Computed properties of Ti6MoCo5 (Cmmm)

The starting structure is a guess, made by putting other elements into a known structure and scaling its cell.

We optimised the atoms and lattice with plane-wave r2SCAN in our DFT code, keeping the symmetry. We then ran the hybrid HSE06 (our DFT code) on the result. For comparison we relaxed it with PBEsol (our DFT code) and the machine-learned potential MACE-MPA-0.

Computing times, on virtual CPUs of a shared AMD EPYC server
Method | k-points | One run
r2SCAN (our DFT code) | 8×8×5 | 1.7 min on 1 CPU
r2SCAN (VASP) | 8×8×5 | not given
PBEsol (our DFT code) | 8×8×5 | 58 s on 1 CPU
r2SCAN+rVV10 (our DFT code) | 8×8×5 | 1.8 min on 2 CPUs
HSE06 (our DFT code) | 8×8×5 | 91 s on 12 CPUs
HISS (our DFT code) | 8×8×5 | 2.4 min on 12 CPUs
MACE-MPA-0 | n/a | under 1 s on 1 CPU
One run is the wall time to compute the 12-atom cell from scratch, at fixed geometry with those k-points, plus any analysis of its bands, orbitals and charges, which differs between methods.

The properties listed below are for a state with no moment on Co. HSE06 tends to make a metal's bands too wide and its moments too large, so a GGA is often nearer to measurement. The density of states is a broadened average over interpolated bands, and can be 20% or more from the value at the Fermi level itself.

Property | r2SCAN | HSE06 | PBEsol | MACE-MPA-0
Formation energy (eV/atom) | −0.284 | n/a | −0.388 | −0.360
Volume per atom (Å³) | 13.29 | n/a | 13.03 | 13.63
Bulk modulus (GPa) | n/a | n/a | 195 | 175
Density of states within 0.4 eV of E_F (states/eV per atom) | 0.91 | 0.69 | 0.93 | n/a
Shear modulus (GPa) | n/a | n/a | 70 | 58
Debye temperature from elasticity (K) | n/a | n/a | 442 | 407
Highest phonon at Γ (cm⁻¹) | n/a | n/a | 344 | 327

It has no band gap in r2SCAN, and the states at the Fermi level are mainly Co d and Ti d. It has none in HSE06 or HISS either. The force field EAM disagrees on the shear modulus, giving 34 GPa.

At 0 K, PBEsol finds no imaginary vibration at the zone centre.

data_Ti6MoCo5
_symmetry_space_group_name_H-M 'Cmmm'
_symmetry_Int_Tables_number 65
_cell_length_a 4.209
_cell_length_b 12.623
_cell_length_c 6.003
_cell_angle_alpha 90
_cell_angle_beta 90
_cell_angle_gamma 90
loop_
_atom_site_label
_atom_site_fract_x
_atom_site_fract_y
_atom_site_fract_z
Ti1 0 0 0.255
Ti2 0 0.3316 0.253
Co1 0 0.5 0.5
Co2 0 0.171 0
Co3 0 0.1666 0.5
Mo1 0 0.5 0